Relaxed structures: amorphous Ge5Se66Te29

A learned potential made each cell by melting and quenching, and DFT then relaxed it at 0 K.

A cell of the glass, with its volume free (Ge5Se66Te29), relaxed in r2SCAN+rVV10:
100
Lattice="14.7947 0 0 0 14.7947 0 0 0 14.7947" pbc="T T T"
Se 6.067 12.377 0.308
Te 10.911 1.082 0.532
Te 5.112 4.417 0.598
Se 2.744 7.029 0.63
Te 13.065 12.248 0.589
Se 14.233 3.735 0.812
Te 6.924 6.853 1.299
Se 11.007 5.122 1.41
Se 11.367 8.526 1.353
Se 14.389 14.365 1.544
Te 1.6 2.523 1.715
Te 7.98 10.176 1.73
Se 8.611 0.367 1.819
Se 6.215 2.452 2.031
Te 3.708 8.783 2.186
Se 9.656 11.869 2.519
Ge 12.597 0.781 2.573
Te 8.869 4.423 2.618
Te 12.187 10.342 2.742
Se 4.456 1.141 2.876
Se 14.692 9.24 3.097
Te 14.247 6.741 3.153
Se 2.154 12.402 3.581
Se 13.651 2.692 3.711
Se 5.624 12.753 3.784
Se 3.495 4.647 3.851
Ge 9.48 0.656 3.966
Te 6.424 10.291 4.015
Se 11.533 14.207 4.178
Se 5.659 5.504 4.408
Se 9.93 2.957 4.497
Se 9.17 7.785 4.471
Se 2.85 8.273 4.546
Se 14.782 12.494 4.548
Te 3.84 2.421 5.063
Ge 3.766 12.587 5.297
Se 10.71 9.23 5.5
Se 7.989 14.472 5.542
Ge 4.604 7.149 5.743
Se 9.716 11.374 5.659
Te 14.494 6.218 5.818
Te 14.552 10.415 5.994
Te 13.209 2.337 6.178
Se 11.962 6.038 6.279
Se 8.074 6.779 6.303
Se 6.388 8.326 6.832
Se 3.76 10.664 6.758
Se 3.67 14.429 6.789
Se 0.518 1.129 6.983
Se 9.192 0.543 7.41
Se 3.269 6.064 7.435
Se 1.967 2.905 7.628
Te 8.411 2.936 7.561
Se 5.761 13.73 7.921
Se 10.055 11.522 8.037
Se 0.47 11.843 8.064
Se 11.618 7.28 8.233
Te 12.285 14.356 8.48
Ge 4.683 11.738 8.692
Se 6.652 5.239 8.976
Te 6.172 2.643 9.323
Se 4.581 6.253 9.396
Te 8.084 12.342 9.421
Se 13.369 12.252 9.404
Te 1.431 9.266 9.488
Se 13.648 1.485 9.609
Se 6.425 10.407 9.665
Se 11.794 5.545 9.85
Te 1.778 3.223 10.178
Se 3.043 12.211 10.331
Te 0.39 5.595 10.456
Se 11.495 9.598 10.658
Se 7.269 0.54 10.812
Te 3.76 14.652 10.878
Se 9.728 5.597 10.988
Se 2.245 7.287 10.973
Se 12.454 2.477 11.419
Se 10.946 13.669 11.548
Se 0.183 10.169 11.605
Se 5.239 3.226 11.792
Se 8.868 1.756 11.916
Se 13.306 8.564 11.879
Se 9.619 9.351 12.036
Se 13.137 13.753 12.389
Se 1.831 0.066 12.479
Se 6.087 11.294 12.982
Te 7.376 3.591 13.123
Se 10.306 6.447 13.083
Se 4.849 9.337 13.386
Te 9.248 13.101 13.381
Te 13.46 1.297 13.502
Te 6.752 7.567 13.457
Se 0.022 5.121 13.755
Se 10.053 10.725 13.922
Se 10.739 4.237 14.043
Se 2.563 13.659 14.42
Se 3.099 2.888 14.532
Te 0.277 7.488 14.65
Se 0.239 11.088 14.594
Te 4.887 14.637 14.649

A cell of the glass, with its volume free (Ge5Se66Te29), relaxed in r2SCAN+rVV10:
100
Lattice="14.7933 0 0 0 14.7933 0 0 0 14.7933" pbc="T T T"
Te 9.897 7.483 0.065
Se 14.423 11.407 0.074
Se 13.144 5.701 0.311
Se 4.606 10.926 0.313
Se 2.733 2.093 0.397
Se 4.171 7.166 0.617
Se 8.54 3.865 1.039
Se 0.517 5.197 1.019
Ge 0.887 0.798 1.225
Te 5.623 0.331 1.252
Ge 4.825 5.059 1.495
Te 9.461 13.756 2.016
Se 1.984 13.748 2.223
Se 3.168 3.562 2.312
Se 12.687 8.983 2.287
Se 1.075 7.033 2.381
Te 14.747 12.241 2.426
Se 7.048 4.987 2.512
Se 10.161 1.344 2.601
Se 9.19 7.938 2.55
Se 4.379 11.607 2.589
Se 14.153 1.959 2.677
Se 9.183 10.251 2.821
Se 7.146 13.622 2.928
Te 5.92 9.595 3.169
Se 11.605 10.721 3.337
Se 12.317 7.089 3.678
Se 3.853 6.066 3.775
Te 6.824 1.931 4.453
Se 10.074 4.55 4.527
Te 14.691 6.671 4.635
Te 1.614 9.687 4.807
Ge 10.628 1.204 4.924
Te 14.599 1.094 5.019
Se 11.812 13.935 5.047
Te 4.805 14.756 5.01
Se 5.705 5.854 5.237
Se 11.913 3.183 5.313
Se 2.961 11.891 5.363
Se 1.733 2.7 5.632
Se 6.4 9.851 5.605
Te 8.243 11.694 5.721
Se 5.508 3.682 5.996
Se 8.585 1.109 6.186
Se 9.191 5.77 6.295
Te 3.45 8.386 6.395
Te 13.54 10.58 6.364
Te 10.507 8.056 6.493
Te 3.191 1.085 6.909
Te 1.872 5.883 7.43
Ge 11.945 13.606 7.408
Se 2.482 12.13 7.639
Se 7.021 12.788 7.697
Se 12.469 6.772 7.8
Se 11.503 11.35 7.809
Se 13.958 14.558 8.318
Se 9.008 8.702 8.367
Se 10.337 0.092 8.609
Se 14.673 4.591 8.597
Te 0.149 9.754 8.591
Se 6.281 2.235 8.721
Te 8.52 3.407 8.724
Te 6.696 7.033 8.837
Te 3.752 10.266 8.92
Se 12.954 8.346 9.438
Se 2.943 6.852 9.589
Se 8.351 12.533 9.586
Se 0.606 2.728 9.767
Ge 12.306 0.464 9.931
Se 4.765 5.508 10.016
Se 8.134 5.431 10.233
Se 6.201 0.674 10.51
Se 12.099 2.753 10.637
Se 2.569 0.358 10.689
Se 7.637 10.548 10.765
Se 4.411 12.105 10.793
Se 9.753 9.77 11.336
Se 10.061 2.186 11.591
Se 12.582 13.582 11.61
Se 4.367 1.457 11.737
Te 11.067 5.999 11.714
Se 2.483 13.048 11.748
Se 0.805 6.128 11.779
Te 1.411 3.764 12.096
Te 1.636 9.63 12.143
Te 4.392 9.238 12.272
Se 10.355 13.299 12.462
Te 13.265 7.028 12.832
Se 6.938 13.289 12.94
Se 4.463 6.778 13.041
Se 10.366 11.103 13.231
Te 7.62 4.55 13.542
Se 7.639 7.203 13.785
Se 14.536 0.121 14.048
Te 13.384 2.452 14.014
Se 5.279 3.846 14.057
Se 7.313 0.469 14.226
Te 10.772 1.862 14.189
Te 7.076 11.296 14.502
Se 0.93 9.392 14.584

A cell of the glass, with its volume free (Ge5Se66Te29), relaxed in r2SCAN+rVV10:
100
Lattice="14.6861 0 0 0 14.6861 0 0 0 14.6861" pbc="T T T"
Te 12.87 2.283 0.127
Te 8.84 3.283 0.343
Te 10.581 10.978 0.296
Se 8.179 9.001 0.397
Te 12.443 4.933 0.533
Se 5.622 0.501 0.711
Se 7.995 5.558 0.771
Se 1.168 8.818 0.752
Se 9.682 14.432 0.751
Se 4.379 2.42 0.874
Se 12.097 8.844 0.896
Se 5.132 11.195 1.086
Se 4.639 7.033 1.517
Te 7.939 1.088 2.044
Se 0.434 10.604 2.089
Ge 2.475 7.563 2.317
Se 7.159 8.893 2.516
Se 1.204 5.582 2.65
Se 6.429 12.448 2.579
Te 9.598 6.597 2.707
Se 11.468 4.898 2.924
Se 0.965 1.54 3.09
Se 12.652 9.466 3.055
Se 12.507 14.102 3.409
Se 8.003 10.786 3.59
Te 2.525 11.181 3.566
Se 6.332 5.12 3.709
Se 0.209 14.125 3.775
Se 11.721 1.465 4.055
Se 4.217 4.283 4.274
Se 2.852 8.729 4.368
Se 10.659 8.692 4.503
Se 7.904 3.669 4.75
Se 3.812 14.273 4.907
Te 5.81 1.377 5.054
Se 1.497 2.425 5.213
Te 0.971 6.19 5.292
Te 9.082 13.373 5.302
Te 5.038 12.113 5.357
Se 14.523 3.938 5.861
Se 14.147 9.181 6.012
Se 13.467 11.438 6.02
Se 3.489 5.542 6.15
Se 11.306 4.135 6.297
Se 6.494 8.88 6.421
Te 11.986 7.905 6.556
Te 11.622 1.642 6.679
Se 9.828 11.451 6.819
Te 7.514 0.384 6.94
Te 8.826 4.705 6.965
Se 2.295 10.43 7.332
Se 5.983 5.151 7.5
Ge 7.962 10.215 7.762
Se 4.14 11.838 7.788
Ge 5.838 7.403 8.215
Ge 13.566 11.624 8.381
Se 3.846 1.512 8.463
Te 14.469 0.701 8.657
Te 2.04 3.272 8.902
Se 14.544 6.468 8.93
Se 3.548 7.602 9.004
Se 6.805 11.858 9.027
Se 12.525 13.68 8.986
Se 9.071 8.675 9.218
Se 1.075 11.134 9.251
Se 11.016 5.858 9.532
Te 9.074 13.114 9.452
Te 5.906 2.647 9.571
Se 12.263 10.069 9.643
Se 13.159 4.811 9.74
Se 9.373 2.273 9.968
Se 7.048 7.997 10.188
Se 1.29 14.371 10.515
Se 11.526 2.074 10.728
Te 4.167 5.741 10.698
Te 0.657 7.82 11.098
Se 3.954 10.638 11.077
Se 8.221 3.843 11.178
Te 1.794 3.615 11.634
Te 13.755 10.851 11.594
Se 6.076 1.062 11.654
Se 5.126 12.512 11.822
Te 10.205 6.045 11.933
Te 8.197 14.323 11.861
Te 0.083 1.28 12.098
Se 12.54 13.07 12.291
Se 11.74 8.047 12.526
Se 4.637 7.258 12.719
Se 9.85 10.728 12.664
Se 13.821 6.84 12.792
Se 2.928 10.02 13.137
Te 3.254 14.005 13.227
Te 10.688 1.176 13.314
Se 1.66 11.975 13.564
Se 5.234 3.887 13.837
Te 6.869 11.024 13.851
Se 1.012 0.478 14.33
Ge 3.849 5.732 14.376
Se 1.591 5.268 14.614
Se 12.635 12.673 14.58

A cell of the glass, with its volume free (Ge5Se66Te29), relaxed in r2SCAN+rVV10:
100
Lattice="14.8202 0 0 0 14.8202 0 0 0 14.8202" pbc="T T T"
Se 3.513 2.645 0.022
Se 11.416 1.559 0.349
Te 9.658 3.297 0.332
Se 9.076 6.622 0.469
Ge 3.912 6.037 0.625
Te 8.837 9.115 0.85
Te 10.762 12.638 1.011
Se 14.393 11.123 1.061
Te 1.548 13.118 1.262
Te 13.663 2.656 1.425
Se 12.801 5 1.768
Se 6.025 5.993 1.806
Se 2.211 5.461 2.054
Se 3.154 0.307 2.173
Se 3.092 11.171 2.175
Te 6.296 3.45 2.289
Se 12.878 12.01 2.644
Se 9.843 14.355 2.674
Te 14.258 14.547 2.747
Se 8.754 3.433 2.789
Se 6.126 13.56 3.012
Se 1.414 1.62 3.082
Se 12.366 8.443 3.621
Se 10.123 8.987 3.803
Ge 4.609 11.849 3.855
Te 3.756 6.978 3.97
Se 6.047 9.967 4.084
Se 5.747 0.501 4.521
Te 8.885 12.853 4.5
Se 9.101 6.997 4.626
Te 0.903 9.186 4.568
Se 3.591 3.661 5.272
Se 1.551 6.802 5.315
Te 12.347 4.637 5.352
Se 13.44 9.442 5.549
Se 13.855 2.642 5.643
Se 11.186 12.389 5.57
Te 12.195 0.045 5.687
Se 4.963 8.68 5.749
Se 3.463 12.553 5.787
Se 14.488 13.703 5.83
Te 2.492 1.423 6.195
Se 8.731 1.396 6.363
Ge 5.211 14.032 6.483
Te 8.376 3.961 6.672
Se 8.165 7.641 6.695
Te 5.002 4.477 7.138
Se 7.023 12.821 7.433
Te 10.885 4.599 7.675
Te 0.901 3.658 7.764
Te 3.274 6.802 7.865
Se 14.115 7.076 7.913
Se 4.263 0.815 7.975
Se 14.534 12.848 8.041
Se 10.049 7.955 8.105
Se 9.799 0.719 8.317
Te 11.685 11.438 8.659
Se 1.067 8.251 8.855
Se 9.469 10.153 8.862
Se 13.161 1.358 9.037
Se 13.904 5.075 9.13
Se 4.521 10.269 9.33
Se 0.252 14.818 9.279
Te 5.873 12.332 9.683
Se 2.59 3.68 9.807
Te 6.3 8.422 9.863
Se 8.062 0.538 9.96
Se 4.434 6.754 10.247
Se 13.195 10.023 10.221
Se 6.391 3.815 10.706
Se 8.717 6.178 10.924
Te 12.281 1.585 11.412
Se 8.216 2.367 11.391
Te 1.59 2.044 11.513
Te 0.649 6.773 11.501
Te 9.862 12.946 11.62
Se 1.617 12.907 11.66
Te 4.686 0.547 11.769
Se 9.643 8.175 11.767
Se 12.936 13.706 12.194
Se 14.19 3.098 12.304
Se 1.438 9.186 12.31
Te 13.266 10.92 12.645
Te 6.9 5.336 12.679
Se 11.766 5.12 12.762
Se 3.63 13.197 12.779
Se 10.702 10.883 12.935
Se 0.234 14.197 13.112
Se 3.938 4.639 13.516
Se 6.446 12.964 13.518
Ge 10.696 7.074 13.599
Se 7.394 9.546 13.559
Se 0.738 5.613 13.803
Te 8.779 14.075 13.924
Se 5.369 1.506 14.026
Ge 13.31 5.909 14.437
Se 4.14 8.284 14.631
Se 1.867 8.96 14.56
Se 12.537 8.163 14.667
Se 6.051 11.075 14.807

A cell of the glass, with its volume free (Ge5Se66Te29), relaxed in r2SCAN+rVV10:
100
Lattice="14.8008 0 0 0 14.8008 0 0 0 14.8008" pbc="T T T"
Te 5.253 3.427 0.436
Se 9.363 6.87 0.532
Se 0.976 4.545 0.576
Se 13.83 14.503 0.641
Se 10.148 1.728 0.669
Se 14.746 2.324 0.666
Te 8.685 9.371 0.724
Se 4.398 5.863 0.831
Se 8.316 12.991 0.947
Se 6.197 8.753 1.143
Se 11.988 10.879 1.083
Te 5.13 11.046 1.145
Se 7.199 0.091 1.707
Te 0.946 13.378 1.865
Se 4.857 14.403 1.862
Se 12.817 6.763 1.992
Se 8.02 5.647 2.058
Te 11.502 14.375 2.068
Ge 0.061 5.582 2.467
Ge 14.405 2.014 3.007
Ge 3.544 5.743 3.052
Se 1.627 7.176 3.188
Se 9.382 10.019 3.179
Te 13.267 10.236 3.245
Se 12.035 1.666 3.437
Te 5.919 3.164 3.462
Se 5.81 11.816 3.577
Se 3.434 3.498 3.883
Se 0.863 0.348 4.049
Se 9.312 5.26 3.955
Se 14.645 4.026 4.249
Se 5.212 7.01 4.172
Te 9.172 13.516 4.198
Te 7.188 9.861 4.44
Te 13.092 12.613 4.611
Se 1.581 9.987 5.103
Se 8.23 6.822 5.449
Se 2.552 12.175 5.398
Se 4.045 0.166 5.683
Se 8.099 0.4 5.813
Se 13.094 6.727 5.853
Se 11.524 8.473 5.92
Se 10.865 12.397 5.895
Se 6.687 3.268 6.146
Ge 4.8 6.525 6.449
Te 6.102 13.771 6.514
Se 13.487 1.115 6.714
Se 10.644 3.823 6.813
Se 4.874 9.998 6.921
Se 2.492 6.771 6.976
Se 9.844 7.257 7.073
Ge 2.616 9.132 7.054
Se 5.01 4.337 7.328
Te 1 13.025 7.292
Te 11.075 1.329 7.382
Te 1.939 2.903 7.594
Se 6.014 8.111 7.767
Se 3.716 1.163 7.871
Se 13.92 6.649 8.072
Te 12.502 10.951 8.341
Se 8.484 11.711 8.523
Te 8.916 4.359 8.582
Se 14.756 1.753 8.665
Se 1.615 9.712 9.141
Se 2.36 11.991 9.142
Se 10.324 10.483 9.491
Te 12.821 4.857 9.597
Se 13.594 12.858 9.691
Se 7.762 0.823 9.827
Se 10.576 5.765 10.177
Te 7.225 13.219 10.213
Te 1.834 6.541 10.446
Te 11.697 14.54 10.518
Se 6.173 4.926 10.57
Te 5.232 9.927 10.808
Te 5.076 2.663 11.127
Se 1.083 4.221 11.215
Se 3.53 14.436 11.338
Te 9.871 2.066 11.468
Se 8.381 7.539 11.499
Se 7.478 9.658 12.004
Se 1.306 14.706 12.219
Se 0.397 12.601 12.413
Te 12.386 2.665 12.694
Te 3.067 3.608 12.767
Te 7.26 5.684 12.815
Te 1.133 7.853 12.759
Se 3.847 10.473 12.844
Se 9.996 11.908 12.899
Se 11.602 13.585 12.916
Se 11.658 8.12 13.231
Se 4.597 13.59 13.217
Se 7.911 12.906 13.29
Se 8.663 1.509 13.773
Se 3.36 8.352 13.832
Te 13.612 9.959 14.084
Te 13.055 6.278 14.231
Se 1.077 11.605 14.522
Se 11.537 4.195 14.563
Se 4.218 0.755 14.726

A cell of the glass, with its volume free (Ge5Se66Te29), relaxed in r2SCAN+rVV10:
100
Lattice="14.8064 0 0 0 14.8064 0 0 0 14.8064" pbc="T T T"
Se 13.006 0.838 0.006
Se 13.285 9.607 0.638
Te 7.618 10.543 0.592
Te 4.583 4.464 0.721
Te 11.983 5.903 0.813
Te 4.82 7.264 0.821
Te 3.658 11.856 0.924
Se 1.801 2.064 1.03
Se 6.992 3.822 1.429
Se 14.05 4.536 1.469
Se 10.66 12.228 1.493
Se 2.252 9.868 1.791
Se 6.489 14.017 1.816
Se 4.661 0.581 2.181
Se 12.938 0.752 2.341
Te 7.193 6.912 2.429
Se 1.161 13.263 2.374
Ge 0.513 0.719 2.503
Se 7.289 9.504 2.881
Se 12.066 11.588 3.176
Se 9.75 3 3.372
Se 0.242 5.596 3.4
Se 14.64 7.869 3.388
Se 9.898 6.447 3.56
Te 10.808 9.149 3.57
Se 7.995 14.104 3.721
Se 3.979 3.788 3.78
Se 3.086 9.552 3.918
Te 3.219 14.165 4.038
Se 3.617 6.049 4.245
Te 7.971 1.631 4.612
Se 11.749 2.826 4.586
Se 1.334 1.266 4.701
Se 12.84 8.34 4.86
Te 5.946 6.709 5.083
Se 1.415 10.791 5.129
Te 14.614 3.398 5.97
Te 9.219 6.897 5.966
Se 5.275 11.939 5.96
Se 13.351 14.278 6.046
Se 4.743 0.566 6.066
Te 3.7 2.893 6.364
Te 6.985 10.143 6.578
Se 9.141 11.491 6.617
Te 11.693 4.461 6.694
Se 13.373 11.993 6.701
Se 9.052 4.518 6.934
Se 2.316 10.147 7.194
Se 11.69 0.393 7.402
Se 2.259 6.155 7.512
Se 5.554 3.985 7.667
Se 3.691 12.029 7.68
Se 0.533 2.001 8.024
Te 7.277 0.811 8.142
Se 11.136 7.687 8.629
Se 9.117 12.775 8.561
Ge 13.15 1.634 8.849
Te 4.425 6.558 8.783
Se 8.85 8.28 8.887
Se 13.435 12.083 9.024
Se 12.14 3.773 9.189
Se 9.301 1.859 9.289
Te 0.564 5.884 9.518
Te 5.3 1.842 9.779
Se 3.471 8.829 9.806
Se 0.848 12.426 9.84
Se 10.282 11.372 10.102
Se 11.964 8.536 10.627
Te 1.161 0.073 10.671
Se 8.029 4.796 10.701
Se 6.141 14.299 10.847
Se 6.608 10.167 10.931
Se 13.52 0.695 11.034
Ge 8.506 7.126 10.964
Ge 1.711 7.768 10.987
Se 9.994 0.493 11.118
Se 2.175 3.676 11.258
Te 3.434 12.047 11.554
Se 0.156 9.436 11.681
Te 8.468 11.558 11.932
Se 13.564 5.398 11.972
Se 6.57 8.052 11.999
Se 10.503 7.433 12.267
Se 6.549 4.659 12.541
Te 12.301 12.462 12.467
Se 3.46 2.115 12.703
Se 3.154 6.888 12.711
Te 5.067 13.71 13.072
Te 8.671 1.073 13.183
Te 0.468 4.084 13.154
Te 1.621 10.759 13.348
Se 1.747 0.818 13.67
Se 10.018 3.084 14.004
Se 13.25 7.589 14.126
Te 14.191 13.361 14.233
Ge 8.207 4.613 14.293
Te 11.227 10.539 14.27
Se 1.798 6.04 14.41
Se 5.275 10.155 14.532
Se 9.053 6.756 14.713
